Relaxed structures: Fm-3m ScSb(100) on Pnnm Pd2B(010)

5 cells of ScSb(100) on 6 of Pd2B(010), with [031] along [100]; the film is strained by +1.4% and +1.3% in the plane and −0.3% along its normal. The learned potential PET-MAD placed the film on the substrate, for up to three pairs of terminations. DFT then relaxed up to 6 Å on each side of the interface, with the rest of the substrate held and the rest of the film rigid, and the same atoms of each slab alone.

The interface (30 B, 60 Pd, 20 Sb and 20 Sc atoms), relaxed in r2SCAN+rVV10:
130
Lattice="0 9.4032 0 -9.4103 0 0 0 0 35.84" pbc="T T F"
Pd -7.844 3.557 6.658
Pd -4.707 3.557 6.658
Pd -1.571 3.557 6.658
Pd -7.844 8.259 6.658
Pd -4.707 8.259 6.658
Pd -1.571 8.259 6.658
B -6.275 0.017 7.28
B -3.138 0.017 7.28
B -0.002 0.017 7.28
B -6.275 4.719 7.28
B -3.138 4.719 7.28
B -0.002 4.719 7.28
Pd -7.843 1.192 8.039
Pd -4.707 1.192 8.039
Pd -1.57 1.192 8.039
Pd -7.843 5.894 8.039
Pd -4.707 5.894 8.039
Pd -1.57 5.894 8.039
Pd -6.274 3.529 9.1
Pd -3.138 3.529 9.1
Pd -0.001 3.529 9.1
Pd -6.274 8.231 9.1
Pd -3.138 8.231 9.1
Pd -0.001 8.231 9.1
B -7.845 2.343 9.841
B -4.708 2.343 9.841
B -1.571 2.343 9.841
B -7.845 7.045 9.841
B -4.708 7.045 9.841
B -1.571 7.045 9.841
Pd -6.276 1.194 10.648
Pd -3.139 1.194 10.648
Pd -0.002 1.194 10.648
Pd -6.276 5.896 10.648
Pd -3.139 5.896 10.648
Pd -0.002 5.896 10.648
Pd -7.842 3.541 11.613
Pd -4.705 3.541 11.613
Pd -1.568 3.541 11.613
Pd -7.842 8.242 11.613
Pd -4.705 8.242 11.613
Pd -1.568 8.242 11.613
B -6.274 0 12.411
B -3.137 0 12.411
B 0 0 12.411
B -6.274 4.702 12.411
B -3.137 4.702 12.411
B 0 4.702 12.411
Pd -7.849 1.155 13.178
Pd -4.71 1.154 13.203
Pd -1.575 1.151 13.228
Pd -7.834 5.856 13.198
Pd -4.704 5.858 13.198
Pd -1.568 5.868 13.172
Pd -6.28 3.492 14.146
Pd -3.128 3.507 14.167
Pd -0.015 3.483 14.159
Pd -9.393 8.223 14.174
Pd -6.274 8.172 14.164
Pd -3.168 8.176 14.152
B -7.87 2.313 14.93
B -1.558 7.065 14.917
B -4.712 2.354 14.953
B -1.598 2.402 15.042
B -7.829 7.038 14.963
B -4.701 7 15.001
Pd -6.301 1.158 15.691
Pd -3.162 1.166 15.737
Pd -9.389 5.856 15.663
Pd -3.058 5.859 15.748
Pd -0.076 1.197 15.761
Pd -6.264 5.86 15.775
Pd -7.715 3.489 16.704
Pd -4.468 3.503 16.724
Pd -1.735 8.226 16.695
Pd -4.829 8.273 16.742
Pd -1.436 3.595 16.881
Pd -7.961 8.075 16.855
B -9.165 4.725 17.442
B -3.372 0.041 17.504
B -6.063 4.501 17.476
B -0.15 9.296 17.47
B -6.451 9.361 17.457
B -2.829 4.939 17.643
Pd -8.067 1.132 18.1
Pd -4.596 5.839 18.075
Pd -1.731 1.03 18.292
Pd -4.993 1.189 18.304
Pd -1.042 6.059 18.335
Pd -7.546 5.676 18.385
Sb -3.264 2.632 20.129
Sc -6.093 3.747 20.125
Sb -1.48 8.298 20.101
Sc -8.093 7.671 20.3
Sb -6.916 0.969 20.433
Sb -9.056 4.718 20.36
Sc -2.653 5.452 20.392
Sb -5.382 6.624 20.403
Sc -0.345 1.891 20.487
Sc -4.167 9.233 20.456
Sc -3.349 2.735 23.187
Sb -6.154 3.716 23.195
Sc -1.443 8.407 23.209
Sc -7.078 0.918 23.29
Sb -0.503 1.848 23.31
Sc -8.97 4.709 23.256
Sb -2.414 5.578 23.272
Sc -5.241 6.497 23.274
Sb -8.046 7.514 23.254
Sb -4.262 9.327 23.317
Sb -7.101 0.896 26.136
Sb -3.337 2.777 26.136
Sb -8.983 4.658 26.136
Sb -5.219 6.538 26.136
Sb -1.455 8.419 26.136
Sc -0.512 1.837 26.222
Sc -6.158 3.718 26.222
Sc -2.394 5.598 26.222
Sc -8.04 7.479 26.222
Sc -4.276 9.36 26.222
Sc -7.099 0.902 28.954
Sc -3.335 2.782 28.954
Sc -8.981 4.663 28.954
Sc -5.217 6.544 28.954
Sc -1.453 8.424 28.954
Sb -0.51 1.839 29.234
Sb -6.156 3.72 29.234
Sb -2.392 5.6 29.234
Sb -8.038 7.481 29.234
Sb -4.274 9.362 29.234

The strained slab of Fm-3m ScSb(100) alone (20 Sb and 20 Sc atoms), relaxed in r2SCAN+rVV10:
40
Lattice="0 9.4032 0 -9.4103 0 0 0 0 22.4" pbc="T T F"
Sb -7.095 0.88 6.703
Sb -3.331 2.761 6.702
Sb -8.977 4.642 6.703
Sb -5.213 6.522 6.703
Sb -1.449 8.403 6.703
Sc -0.508 1.821 6.96
Sc -6.154 3.701 6.961
Sc -2.39 5.582 6.96
Sc -8.036 7.463 6.961
Sc -4.272 9.343 6.961
Sc -7.098 0.878 9.683
Sc -3.333 2.758 9.684
Sc -8.979 4.639 9.684
Sc -5.215 6.52 9.684
Sc -1.452 8.4 9.684
Sb -0.51 1.818 9.796
Sb -6.157 3.698 9.796
Sb -2.392 5.579 9.796
Sb -8.039 7.46 9.796
Sb -4.275 9.34 9.796
Sb -7.102 0.873 12.626
Sb -3.337 2.754 12.626
Sb -8.984 4.635 12.626
Sb -5.22 6.515 12.626
Sb -1.456 8.396 12.626
Sc -0.512 1.814 12.711
Sc -6.159 3.694 12.711
Sc -2.395 5.575 12.711
Sc -8.041 7.456 12.711
Sc -4.277 9.336 12.711
Sc -7.1 0.879 15.443
Sc -3.336 2.759 15.443
Sc -8.982 4.64 15.443
Sc -5.218 6.521 15.443
Sc -1.454 8.401 15.443
Sb -0.511 1.816 15.723
Sb -6.157 3.697 15.723
Sb -2.393 5.577 15.723
Sb -8.039 7.458 15.723
Sb -4.275 9.339 15.723
